Relaxed surfaces of PbBi2O4 (R-3m)

Miller indices refer to the conventional cell with roughly a = 3.9 Å, c = 29.2 Å. A slab's termination, or an adsorbate's site, needn't be the most stable one. Unless it was free, the lattice is the bulk crystal's, which may come from another functional.

A (0001) slab (4 Bi, 8 O and 2 Pb atoms), relaxed in r2SCAN+rVV10:
14
Lattice="3.958 0 0 -1.979 3.4277 0 0 0 31.0212" pbc="T T F"
O 0 0 7.277
Bi 1.979 1.143 7.29
O 1.979 1.143 9.312
Pb 0 0 10.511
O 0 2.285 11.711
Bi 0 2.285 13.743
O 0 0 13.804
O 0 2.285 17.217
Bi 0 0 17.279
O 0 0 19.31
Pb 0 2.285 20.51
O 1.979 1.143 21.709
Bi 1.979 1.143 23.731
O 0 2.285 23.744

A (11-20) slab (12 Bi, 24 O and 6 Pb atoms), relaxed in r2SCAN+rVV10 with the first 14 atoms held:
42
Lattice="6.8554 0 0 2.2851 9.985 0 0 0 24.3549" pbc="T T F"
Pb 0 0 11.188
O 2.285 1.199 11.188
Bi 2.285 3.229 11.188
O 6.855 3.288 11.188
O 2.285 6.697 11.188
Bi 6.855 6.756 11.188
O 6.855 8.786 11.188
Pb 3.428 0 13.167
O 5.713 1.199 13.167
Bi 5.713 3.229 13.167
O 3.428 3.288 13.167
O 5.713 6.697 13.167
Bi 3.428 6.756 13.167
O 3.428 8.786 13.167
Bi 2.274 3.269 7.275
Bi 6.866 6.716 7.275
Pb 0 0 7.401
O 2.066 1.267 7.582
O 7.075 8.718 7.582
O 7.155 3.743 7.721
O 1.986 6.242 7.721
O 5.808 1.224 9.036
O 3.332 8.761 9.036
Pb 3.428 0 9.094
O 3.208 3.507 9.153
O 5.932 6.478 9.153
Bi 5.774 3.3 9.25
Bi 3.367 6.685 9.25
Bi 2.346 3.3 15.105
Bi 6.794 6.685 15.105
O 6.636 3.507 15.202
O 2.504 6.478 15.202
Pb 0 0 15.261
O 2.38 1.224 15.319
O 6.76 8.761 15.319
O 3.727 3.743 16.634
O 5.414 6.242 16.634
O 5.493 1.267 16.773
O 3.647 8.718 16.773
Pb 3.428 0 16.954
Bi 5.702 3.269 17.08
Bi 3.439 6.716 17.08

A (11-23) slab (12 Bi, 24 O and 6 Pb atoms), relaxed in r2SCAN+rVV10 with the first 16 atoms held:
42
Lattice="6.8554 0 0 -1.1426 10.1792 0 0 0 25.4446" pbc="T T F"
O 0 1.686 10.45
O 2.285 5.03 11.112
Bi 0 5.088 11.124
O 0 7.08 11.519
Pb 2.285 8.255 11.752
O 4.57 9.431 11.985
Bi 5.713 1.244 12.38
O 3.428 1.302 12.391
O 5.713 4.645 13.054
Bi 3.428 4.703 13.065
O 3.428 6.695 13.46
Pb 5.713 7.871 13.693
O 1.143 9.047 13.926
O 0 0.917 14.332
Bi 2.285 0.859 14.321
O 2.285 4.261 14.995
Bi -0.596 5.753 7.686
O 0.086 7.621 7.968
Pb 2.155 9.014 8.037
O 4.214 10.103 8.513
Bi 5.876 1.881 8.592
O 0.89 4.759 8.679
Bi 3.026 5.367 9.138
O 4.074 2.576 9.346
O 2.987 7.451 9.386
O 5.277 5.683 9.572
Pb 5.659 8.595 9.82
O 1.205 9.926 9.876
Bi 2.432 1.739 10.488
Bi -0.147 4.208 14.957
O -0.063 6.201 15.569
Pb 2.339 7.531 15.624
O 3.864 0.264 15.872
O 5.067 3.371 16.098
O 5.011 8.676 16.059
Bi 6.115 0.58 16.307
O 1.395 1.188 16.766
Bi 3.264 4.066 16.852
O 3.784 6.024 16.932
Pb 5.843 7.113 17.407
O 1.056 8.505 17.477
Bi 2.881 0.194 17.759
